Relaxed point defects in CdZn3S4 (P-43m)

Each is one defect in a periodic cell, named by the atoms that it adds and removes. Nearby atoms may have rearranged, and its site needn't be the most stable one. Unless it was free, the lattice is the bulk crystal's, which may come from another functional.

Cd in place of one S atom (Cd7S23Zn18, charge -4), relaxed in r2SCAN+rVV10:
48
Lattice="-5.4885 -5.4885 5.4885 -5.4885 5.4885 5.4885 -5.4885 0 -10.9769" pbc="T T T"
S -7.319 1.317 -6.798
Cd -4.778 0.73 -6.531
Zn -8.437 2.797 -5.493
Cd -10.962 -0.121 -5.411
Zn -8.094 -2.581 -5.268
Cd -10.723 -5.183 -4.879
S -6.538 -1.016 -4.247
S -9.601 1.398 -4.002
Cd -9.05 -3.616 -3.252
Zn -11.613 -3.303 -3.193
Zn -8.861 4.768 -3.216
Zn -5.477 -2.488 -2.851
Zn -8.051 -0.004 -2.839
Zn -2.631 0.036 -2.803
Zn -11.154 2.562 -2.708
S -3.918 -1.386 -1.465
S -6.799 1.464 -1.455
S -6.73 -3.781 -1.423
S -12.575 1.376 -1.367
S -9.346 -1.171 -1.34
S -9.713 3.654 -1.27
Zn -8.098 -2.572 -0.004
Cd -5.447 -0.052 -0.047
Cd -11.014 0.036 0.03
Zn -8.219 2.57 0.029
S -9.357 -4.071 1.309
S -12.319 -1.631 1.379
S -4.074 1.428 1.414
S -6.91 3.994 1.367
S -6.845 -1.352 1.548
S -9.546 1.417 1.555
Zn -10.84 -2.88 2.606
Zn -2.849 -0.121 2.73
Zn -5.487 2.742 2.737
Zn -5.536 -2.804 2.824
Zn -8.225 0.014 2.815
S -9.543 -1.489 4.006
S -6.879 -4.147 4.118
S -4.086 -1.521 4.078
S -6.893 1.414 4.098
S -4.285 4.121 4.103
Zn -8.226 -2.788 5.442
Cd -11.041 0.002 5.364
Zn -8.257 2.704 5.502
S -7.168 -1.335 6.931
S -9.647 1.43 6.907
S -7.017 3.942 6.946
Zn -8.438 0.017 8.323

Cd in place of one S atom (Cd7S23Zn18, charge +3, atomic moments summing to 0.5 μB), loosely relaxed in r2SCAN+rVV10:
48
Lattice="-5.4885 -5.4885 5.4885 -5.4885 5.4885 5.4885 -5.4885 0 -10.9769" pbc="T T T"
S -6.929 -1.424 -9.521
S -7.013 1.359 -6.895
Zn -7.953 -2.458 -5.959
Cd -5.438 0.03 -5.509
Zn -8.315 2.711 -5.492
S -6.971 -1.507 -4.074
S -9.557 1.409 -4.072
Cd -8.816 -3.348 -3.336
Zn -8.238 0.071 -2.759
Zn -10.962 2.723 -2.825
Zn -2.722 -0.031 -2.725
Zn -5.459 2.678 -2.734
Zn -11.465 -2.454 -2.464
S -6.98 -4.083 -1.493
S -9.568 -1.509 -1.5
S -15.004 -1.42 -1.452
S -12.382 1.372 -1.536
S -4.047 -1.453 -1.448
S -6.936 1.424 -1.449
S -9.585 3.946 -1.391
Cd -10.992 0.039 0.034
Cd -5.493 -0.024 -0.016
Zn -8.196 2.685 0.049
Zn -8.258 -2.778 0.088
S -12.365 -1.545 1.364
S -6.953 -1.446 1.408
S -9.509 1.388 1.437
S -4.091 1.467 1.403
S -6.936 4.049 1.434
S -9.531 -4.103 1.463
Zn -2.818 0.032 2.641
Zn -5.541 -2.754 2.694
Zn -10.869 2.703 2.731
Zn -5.503 2.744 2.733
Zn -8.208 -0.03 2.76
Zn -13.416 -0.481 3.03
S -9.56 -1.447 4.005
S -4.117 -1.398 3.967
S -6.941 1.454 4.021
S -6.933 -4.022 4.052
Cd -5.626 5.367 5.344
Zn -8.304 -2.761 5.447
Cd -10.925 -0.065 5.524
Cd -5.524 0.02 5.454
Zn -8.221 2.739 5.463
S -7.02 -1.394 6.857
S -9.58 1.494 6.883
Zn -8.337 0.045 8.152

Cd in place of one S atom (Cd7S23Zn18, charge +1, atomic moments summing to 0.5 μB), relaxed in r2SCAN+rVV10:
48
Lattice="-5.4885 -5.4885 5.4885 -5.4885 5.4885 5.4885 -5.4885 0 -10.9769" pbc="T T T"
S -7.088 1.39 -6.878
Zn -7.909 -2.548 -5.869
Cd -5.451 0.063 -5.539
Zn -8.35 2.782 -5.51
Cd -10.934 -5.111 -5.129
S -6.911 -1.451 -4.097
S -9.542 1.411 -4.074
Cd -9.039 -3.701 -3.7
Zn -10.93 2.775 -2.851
Zn -11.381 -2.816 -2.846
Zn -8.274 -0.029 -2.771
Zn -2.701 -0.045 -2.708
Zn -5.446 2.625 -2.745
S -9.59 -1.615 -1.605
S -12.301 1.386 -1.567
S -6.955 1.383 -1.465
S -9.512 4.036 -1.458
S -6.893 -4.067 -1.444
S -4.069 -1.446 -1.444
S -15.158 -1.272 -1.278
Cd -10.917 -0.071 -0.077
Zn -8.261 -2.767 -0.012
Cd -5.486 0.001 0.021
Zn -8.21 2.702 0.006
S -12.299 -1.588 1.347
S -9.479 -4.109 1.442
S -6.975 -1.443 1.411
S -1.434 -1.386 1.43
S -9.546 1.397 1.394
S -6.925 4.031 1.433
S -4.098 1.486 1.474
Zn -5.574 -2.765 2.728
Zn -8.24 0.002 2.743
Zn -2.832 -0.022 2.705
Zn -10.93 2.719 2.708
Zn -5.494 2.812 2.83
Zn -13.348 -0.34 2.898
S -4.112 -1.462 4.046
S -9.587 -1.441 4.003
S -6.934 -4.063 4.092
S -6.942 1.439 4.054
Zn -8.317 -2.756 5.436
Cd -10.921 -0.016 5.549
Cd -5.543 -0.017 5.516
Zn -8.217 2.77 5.477
S -7.126 -1.366 6.891
S -9.554 1.509 6.94
Zn -8.368 0.03 8.277

Cd in place of one S atom (Cd7S23Zn18, charge -1, atomic moments summing to 0.5 μB), relaxed in r2SCAN+rVV10:
48
Lattice="-5.4885 -5.4885 5.4885 -5.4885 5.4885 5.4885 -5.4885 0 -10.9769" pbc="T T T"
S -6.96 1.388 -6.878
S -9.522 4.02 -6.93
Zn -8.78 -3.288 -6.507
Cd -10.578 -5.023 -5.55
Cd -10.906 -0.081 -5.468
Zn -8.217 2.742 -5.484
Cd -5.68 -0.187 -5.42
S -12.165 4.262 -4.211
S -4.156 1.328 -4.062
S -9.466 1.392 -4.07
Cd -8.917 -3.572 -3.939
S -7.103 -1.598 -3.912
Zn -10.855 2.835 -2.9
Zn -10.982 -2.848 -2.661
Zn -2.787 -0.029 -2.75
Zn -5.508 2.675 -2.735
Zn -5.552 -2.736 -2.591
Zn -8.286 -0.049 -2.632
S -12.233 1.403 -1.715
S -4.036 -1.441 -1.37
S -6.966 1.426 -1.386
S -9.666 -1.373 -1.29
S -9.56 3.996 -1.338
S -6.871 -4.069 -1.197
Zn -8.368 -2.767 0.034
Cd -5.505 -0.008 0.037
Cd -11.13 0.109 0.124
Zn -8.252 2.708 0.08
S -7.066 -1.388 1.407
S -4.052 1.496 1.382
S -12.435 -1.491 1.519
S -9.602 1.487 1.541
S -6.922 4.009 1.497
Zn -5.617 -2.684 2.639
Zn -2.627 0.083 2.562
Zn -8.283 0.047 2.797
Zn -5.476 2.703 2.802
Zn -13.695 -0.04 2.955
S -4.099 -1.263 3.741
S -6.968 -4.053 3.96
S -9.583 -1.44 4.038
S -6.918 1.414 4.116
Zn -8.235 -2.752 5.399
Zn -8.107 2.84 5.546
Cd -10.874 -0.033 5.645
S -6.913 -1.53 6.867
S -9.454 1.515 6.993
Zn -8.172 -0.125 8.171

Cd in place of one S atom (Cd7S23Zn18, charge -3, atomic moments summing to 0.5 μB), relaxed in r2SCAN+rVV10:
48
Lattice="-5.4885 -5.4885 5.4885 -5.4885 5.4885 5.4885 -5.4885 0 -10.9769" pbc="T T T"
S -9.557 -1.539 -6.903
S -7.317 1.343 -6.782
Cd -4.86 0.641 -6.456
Cd -10.956 -0.137 -5.43
Zn -8.452 2.784 -5.441
Zn -8.093 -2.658 -5.281
Cd -10.78 -5.048 -4.938
S -6.548 -1.092 -4.273
S -9.593 1.358 -3.996
S -12.423 3.991 -4.024
Cd -9.208 -3.525 -3.236
Zn -11.812 -3.291 -3.237
Zn -5.464 -2.55 -2.865
Zn -8.028 -0.035 -2.86
Zn -2.681 0.013 -2.824
Zn -11.118 2.559 -2.715
S -6.741 -3.863 -1.456
S -3.93 -1.419 -1.468
S -6.801 1.433 -1.468
S -9.343 -1.326 -1.445
S -12.525 1.361 -1.37
S -9.65 3.639 -1.293
Zn -8.049 -2.619 -0.011
Cd -10.955 -0.046 -0.042
Cd -5.409 -0.036 -0.038
Zn -8.177 2.557 0.045
S -9.394 -4.048 1.3
S -12.38 -1.564 1.387
S -4.067 1.453 1.446
S -6.891 3.998 1.383
S -6.849 -1.345 1.519
S -9.538 1.375 1.505
Zn -14.15 -0.508 2.527
Zn -10.889 -2.847 2.602
Zn -2.842 -0.134 2.741
Zn -5.538 -2.779 2.798
Zn -8.223 0.013 2.809
Zn -5.479 2.773 2.795
S -9.567 -1.48 3.983
S -6.919 -4.125 4.062
S -6.887 1.411 4.098
S -4.276 4.176 4.201
Zn -8.267 -2.782 5.404
Cd -10.994 0.015 5.406
Zn -8.201 2.736 5.513
S -7.219 -1.303 6.896
S -9.608 1.468 6.917
Zn -8.438 0.035 8.346

Zn in place of one S atom (Cd6S23Zn19, charge +2), relaxed in r2SCAN+rVV10:
48
Lattice="-5.4885 -5.4885 5.4885 -5.4885 5.4885 5.4885 -5.4885 0 -10.9769" pbc="T T T"
S -6.805 -1.289 -9.632
S -7.037 1.342 -6.879
Zn -8.068 -2.576 -5.913
Cd -5.487 -0.021 -5.461
Zn -8.355 2.752 -5.539
Cd -10.548 -5.034 -5.062
S -7.053 -1.583 -4.081
S -9.568 1.418 -4.081
S -4.027 1.338 -4.006
Zn -8.911 -3.428 -3.402
Zn -11.018 2.758 -2.87
Zn -8.271 0.027 -2.785
Zn -5.46 2.658 -2.745
Zn -11.444 -2.572 -2.565
Zn -2.652 -0.034 -2.647
S -7.039 -4.089 -1.573
S -9.57 -1.612 -1.583
S -12.388 1.371 -1.567
S -4.076 -1.454 -1.458
S -6.949 1.388 -1.462
S -9.605 3.95 -1.408
S -15.116 -1.283 -1.321
Zn -8.279 -2.835 0.049
Cd -10.97 -0.018 -0.049
Cd -5.487 -0.017 0.024
Zn -8.2 2.695 0.026
S -12.361 -1.556 1.345
S -6.971 -1.493 1.392
S -9.53 1.372 1.4
S -4.098 1.497 1.447
S -6.925 4.064 1.415
Zn -2.783 -0.009 2.606
Zn -5.581 -2.821 2.712
Zn -8.218 -0.041 2.736
Zn -10.904 2.694 2.703
Zn -5.502 2.819 2.802
Zn -13.524 -0.428 2.909
S -4.123 -1.418 3.931
S -9.561 -1.464 4.007
S -6.951 1.447 4.017
S -6.81 -4.122 4.182
Zn -8.274 -2.806 5.418
Cd -5.522 0.002 5.447
Cd -10.94 -0.011 5.476
Zn -8.164 2.818 5.464
S -7.048 -1.398 6.858
S -9.549 1.513 6.862
Zn -8.383 0.009 8.182

Zn in place of one S atom (Cd6S23Zn19, charge +4), loosely relaxed in r2SCAN+rVV10:
48
Lattice="-5.4885 -5.4885 5.4885 -5.4885 5.4885 5.4885 -5.4885 0 -10.9769" pbc="T T T"
S -7.055 1.342 -6.933
Zn -7.945 -2.441 -6.021
Cd -5.372 0.118 -5.643
Zn -8.345 2.698 -5.526
S -6.952 -1.489 -4.15
S -9.616 1.42 -4.126
S -4.083 1.345 -3.998
Zn -8.283 0.189 -2.805
Zn -11.002 2.702 -2.846
Zn -8.137 -2.67 -2.671
Zn -2.726 -0.046 -2.724
Zn -5.484 2.679 -2.747
Zn -11.526 -2.447 -2.475
S -6.964 -4.145 -1.481
S -9.639 -1.51 -1.492
S -12.403 1.349 -1.548
S -6.944 1.417 -1.462
S -4.041 -1.457 -1.429
S -9.608 3.914 -1.42
Cd -5.511 -0.037 -0.029
Zn -8.204 2.685 0.018
Cd -11.087 0.104 0.108
Zn -8.275 -2.81 0.217
S -12.399 -1.569 1.345
S -6.944 -1.449 1.416
S -9.47 1.352 1.406
S -4.116 1.447 1.372
S -6.966 4.026 1.429
S -1.475 -1.441 1.462
Zn -2.872 0.009 2.617
Zn -5.542 -2.781 2.689
Zn -10.731 2.691 2.704
Zn -5.514 2.705 2.709
Zn -8.197 -0.045 2.775
Zn -13.403 -0.538 3.049
S -6.955 -4.024 4.025
S -9.568 -1.467 3.975
S -4.146 -1.415 3.961
S -6.951 1.447 4.014
Cd -5.746 5.239 5.227
Zn -8.323 -2.79 5.427
Cd -5.557 -0.013 5.429
Zn -8.224 2.708 5.468
Cd -10.839 -0.166 5.609
S -7.045 -1.409 6.826
S -9.583 1.485 6.882
Zn -8.344 0.028 8.134
S -9.527 -1.444 9.485

Zn in place of one S atom (Cd6S23Zn19, charge -2), loosely relaxed in r2SCAN+rVV10:
48
Lattice="-5.4885 -5.4885 5.4885 -5.4885 5.4885 5.4885 -5.4885 0 -10.9769" pbc="T T T"
S -6.769 -1.253 -9.655
S -7.133 1.416 -6.81
Zn -8.479 -3.15 -5.846
Cd -5.587 -0.088 -5.531
Cd -10.949 -0.082 -5.441
Zn -8.337 2.841 -5.449
Cd -10.753 -4.672 -5.299
S -7.022 -1.574 -4.088
S -9.524 1.416 -4.042
Zn -9.118 -3.797 -3.627
Zn -11.332 -3.143 -3.014
Zn -8.238 -0.091 -2.756
Zn -2.75 -0.05 -2.8
Zn -5.473 2.647 -2.808
Zn -10.912 2.852 -2.849
Zn -5.54 -2.754 -2.73
Zn -13.769 0.007 -2.673
S -9.605 -1.56 -1.556
S -12.246 1.425 -1.615
S -6.928 1.383 -1.46
S -4.028 -1.454 -1.445
S -9.479 3.997 -1.375
S -15.153 -1.281 -1.3
S -6.716 -4.057 -1.208
Zn -8.274 -2.757 -0.076
Cd -10.966 -0.066 -0.056
Cd -5.457 -0.007 0.003
Zn -8.231 2.658 0.02
S -9.546 -4.128 1.362
S -7.01 -1.389 1.387
S -4.058 1.492 1.425
S -6.898 3.977 1.45
S -12.365 -1.49 1.464
S -9.575 1.41 1.457
Zn -5.574 -2.684 2.682
Zn -2.725 -0.006 2.664
Zn -8.245 0.033 2.766
Zn -13.543 -0.019 2.916
Zn -5.437 2.775 2.851
S -7.006 -4.03 3.943
S -4.088 -1.385 3.911
S -9.586 -1.449 3.99
S -6.907 1.424 4.092
Zn -8.268 -2.728 5.41
Zn -8.12 2.831 5.533
Cd -10.807 -0.056 5.661
S -7.088 -1.394 6.901
S -9.469 1.552 6.99

Zn in place of one S atom (Cd6S23Zn19, charge -4), relaxed in r2SCAN+rVV10:
48
Lattice="-5.4885 -5.4885 5.4885 -5.4885 5.4885 5.4885 -5.4885 0 -10.9769" pbc="T T T"
S -7.089 1.433 -6.963
Cd -5.408 0.119 -5.692
Zn -8.345 2.734 -5.571
Zn -8.545 -3.019 -5.522
Cd -10.95 -0.096 -5.468
Cd -10.46 -4.903 -4.972
S -6.785 -1.232 -4.085
S -9.553 1.412 -4.062
Zn -8.83 -3.655 -3.266
Zn -11.095 -3.04 -3.09
Zn -2.652 0.021 -2.771
Zn -5.408 2.621 -2.812
Zn -11.079 2.684 -2.819
Zn -5.507 -2.579 -2.733
Zn -8.196 -0.002 -2.744
S -12.464 1.403 -1.538
S -6.868 -3.882 -1.414
S -3.966 -1.395 -1.437
S -6.873 1.442 -1.416
S -9.543 -1.227 -1.335
S -9.615 3.776 -1.342
Zn -8.213 -2.598 -0.059
Cd -5.469 -0.043 -0.001
Cd -11.112 0.097 0.077
Zn -8.24 2.625 0.064
S -9.409 -4.06 1.35
S -12.338 -1.66 1.375
S -4.043 1.452 1.374
S -6.906 3.991 1.408
S -6.934 -1.381 1.496
S -9.581 1.446 1.556
Zn -14.237 -0.515 2.272
Zn -2.705 -0.045 2.626
Zn -5.532 -2.761 2.784
Zn -8.262 0.011 2.804
Zn -5.452 2.722 2.75
S -4.054 -1.393 3.932
S -9.575 -1.475 4.028
S -6.873 -4.126 4.075
S -6.922 1.42 4.074
S -4.208 4.079 4.083
Zn -8.19 -2.774 5.407
Cd -11.032 0.039 5.432
Zn -8.21 2.751 5.536
S -6.869 4.078 6.809
S -7.072 -1.385 6.891
S -9.587 1.454 6.927
Zn -8.359 -0.041 8.276

Zn in place of one S atom (Cd6S23Zn19, charge +1, atomic moments summing to 0.5 μB), relaxed in r2SCAN+rVV10:
48
Lattice="-5.4885 -5.4885 5.4885 -5.4885 5.4885 5.4885 -5.4885 0 -10.9769" pbc="T T T"
S -6.898 -1.334 -9.56
S -7.08 1.378 -6.879
Zn -7.972 -2.622 -5.814
Cd -5.46 0.032 -5.533
Zn -8.351 2.788 -5.527
Cd -10.826 -4.988 -5.006
S -6.933 -1.493 -4.094
S -9.551 1.416 -4.074
Zn -8.997 -3.553 -3.553
Zn -11.375 -2.909 -2.927
Zn -10.957 2.788 -2.852
Zn -8.266 -0.019 -2.784
Zn -5.458 2.648 -2.765
Zn -2.689 -0.039 -2.701
S -9.561 -1.682 -1.67
S -12.316 1.376 -1.557
S -6.878 -4.075 -1.46
S -4.067 -1.448 -1.45
S -6.95 1.388 -1.475
S -9.512 4.059 -1.494
S -15.179 -1.24 -1.239
Cd -10.897 -0.113 -0.126
Zn -8.243 -2.792 -0.019
Cd -5.49 -0.002 0.023
Zn -8.207 2.73 -0.023
S -12.32 -1.557 1.333
S -9.489 -4.112 1.439
S -6.974 -1.461 1.412
S -9.536 1.385 1.352
S -6.923 4.027 1.435
S -4.109 1.483 1.488
Zn -5.589 -2.794 2.742
Zn -8.241 -0.002 2.733
Zn -2.848 -0.042 2.724
Zn -10.905 2.7 2.696
Zn -13.426 -0.239 2.801
Zn -5.498 2.82 2.854
S -9.585 -1.448 3.997
S -6.914 -4.093 4.135
S -4.124 -1.49 4.065
S -6.956 1.438 4.055
Zn -8.321 -2.764 5.437
Cd -10.917 -0.023 5.546
Cd -5.554 -0.02 5.518
Zn -8.201 2.796 5.488
S -7.122 -1.382 6.899
S -9.547 1.51 6.936
Zn -8.381 0.009 8.283

Zn in place of one S atom (Cd6S23Zn19, charge +3, atomic moments summing to 0.5 μB), relaxed in r2SCAN+rVV10:
48
Lattice="-5.4885 -5.4885 5.4885 -5.4885 5.4885 5.4885 -5.4885 0 -10.9769" pbc="T T T"
S -6.941 -1.442 -9.518
S -7.02 1.36 -6.911
Zn -8.017 -2.538 -5.862
Cd -5.447 0.029 -5.539
Zn -8.315 2.716 -5.503
S -6.976 -1.511 -4.052
S -9.575 1.414 -4.091
Zn -8.547 -3.102 -3.084
Zn -8.249 0.107 -2.773
Zn -10.976 2.714 -2.817
Zn -2.735 -0.018 -2.739
Zn -5.483 2.692 -2.736
Zn -11.389 -2.521 -2.516
S -6.973 -4.053 -1.494
S -9.542 -1.526 -1.519
S -12.397 1.371 -1.526
S -4.038 -1.447 -1.443
S -6.939 1.425 -1.448
S -9.583 3.966 -1.42
Cd -11.008 0.03 0.028
Cd -5.5 -0.028 -0.022
Zn -8.211 2.697 0.022
Zn -8.259 -2.785 0.119
S -12.392 -1.525 1.37
S -6.944 -1.45 1.415
S -9.512 1.381 1.414
S -4.09 1.449 1.401
S -6.952 4.048 1.424
S -9.563 -4.106 1.458
Zn -5.53 -2.766 2.699
Zn -2.826 0.006 2.652
Zn -10.833 2.713 2.725
Zn -5.516 2.722 2.712
Zn -8.21 -0.027 2.751
Zn -13.49 -0.368 2.957
S -6.949 -4.018 4.043
S -9.564 -1.446 3.996
S -4.109 -1.43 3.988
S -6.944 1.444 4.022
Cd -5.677 5.312 5.296
Cd -5.53 0 5.444
Zn -8.31 -2.761 5.45
Cd -10.92 -0.081 5.53
Zn -8.225 2.724 5.465
S -7.002 -1.422 6.859
S -9.574 1.475 6.887
Zn -8.313 0.021 8.148
S -9.523 -1.439 9.5

Zn in place of one S atom (Cd6S23Zn19, charge -1, atomic moments summing to 0.5 μB), relaxed in r2SCAN+rVV10:
48
Lattice="-5.4885 -5.4885 5.4885 -5.4885 5.4885 5.4885 -5.4885 0 -10.9769" pbc="T T T"
S -6.934 -1.417 -9.517
S -9.566 -1.51 -6.896
S -7.183 1.418 -6.818
Cd -5.385 0.099 -5.68
Zn -8.085 -2.82 -5.471
Cd -10.988 -0.086 -5.433
Zn -8.385 2.828 -5.427
Cd -11.016 -4.967 -4.996
S -6.733 -1.361 -4.138
S -9.559 1.395 -4.017
Zn -9.297 -3.64 -3.608
Zn -11.609 -3.104 -3.12
Zn -8.166 -0.077 -2.821
Zn -2.711 -0.016 -2.778
Zn -5.457 2.658 -2.816
Zn -10.954 2.766 -2.756
Zn -13.858 0.077 -2.601
S -9.492 -1.714 -1.741
S -4.006 -1.447 -1.462
S -12.315 1.407 -1.467
S -6.906 1.391 -1.478
S -9.433 4.025 -1.488
S -15.208 -1.218 -1.199
Cd -10.861 -0.202 -0.208
Zn -8.144 -2.766 -0.109
Cd -5.438 0.003 -0.009
Zn -8.214 2.694 -0.023
S -9.544 1.349 1.341
S -9.449 -4.05 1.363
S -12.322 -1.502 1.368
S -6.939 -1.416 1.398
S -6.906 3.995 1.442
S -4.09 1.487 1.488
Zn -13.545 -0.001 2.672
Zn -8.228 0.014 2.724
Zn -10.913 2.73 2.677
Zn -5.56 -2.733 2.758
Zn -2.851 -0.068 2.766
Zn -5.469 2.822 2.884
S -9.573 -1.452 3.972
S -6.964 -4.064 4.051
S -12.223 1.411 4.079
S -6.92 1.412 4.079
Zn -8.314 -2.746 5.427
Zn -8.199 2.759 5.505
Cd -10.881 -0.048 5.57
S -7.206 -1.309 6.911
S -9.55 1.512 6.971

Zn in place of one S atom (Cd6S23Zn19, charge -3, atomic moments summing to 0.5 μB), loosely relaxed in r2SCAN+rVV10:
48
Lattice="-5.4885 -5.4885 5.4885 -5.4885 5.4885 5.4885 -5.4885 0 -10.9769" pbc="T T T"
S -7.056 1.441 -6.984
Cd -5.345 0.178 -5.698
Zn -8.328 2.726 -5.596
Cd -10.974 -0.063 -5.486
Zn -8.277 -2.804 -5.427
Cd -10.577 -5.024 -4.85
S -6.767 -1.175 -4.121
S -9.559 1.432 -4.076
Zn -8.83 -3.823 -3.427
Zn -11.002 -2.937 -3.005
Zn -5.54 -2.599 -2.772
Zn -8.219 0.011 -2.754
Zn -5.382 2.601 -2.762
Zn -11.085 2.679 -2.817
Zn -2.609 0.018 -2.712
S -7.034 -3.904 -1.564
S -4.006 -1.403 -1.458
S -12.49 1.418 -1.544
S -9.597 -1.289 -1.412
S -6.891 1.427 -1.403
S -9.614 3.783 -1.339
Zn -8.231 -2.595 -0.069
Cd -5.457 -0.027 0.022
Cd -11.121 0.084 0.037
Zn -8.239 2.633 0.085
S -12.276 -1.716 1.347
S -9.363 -4.056 1.4
S -4.053 1.469 1.422
S -6.903 4.023 1.406
S -6.933 -1.401 1.485
S -9.595 1.422 1.538
Zn -14.181 -0.685 2.234
Zn -2.744 -0.048 2.676
Zn -5.515 -2.767 2.788
Zn -8.269 -0.01 2.798
Zn -5.462 2.775 2.774
S -4.042 -1.433 4.001
S -9.571 -1.47 4.065
S -6.936 1.436 4.053
S -4.2 4.136 4.121
S -6.813 -4.117 4.157
Cd -11.127 0.081 5.338
Zn -8.185 -2.76 5.46
Zn -8.245 2.748 5.502
S -6.924 4.065 6.838
S -7.032 -1.379 6.923
S -9.636 1.442 6.868
Zn -8.381 -0.02 8.238
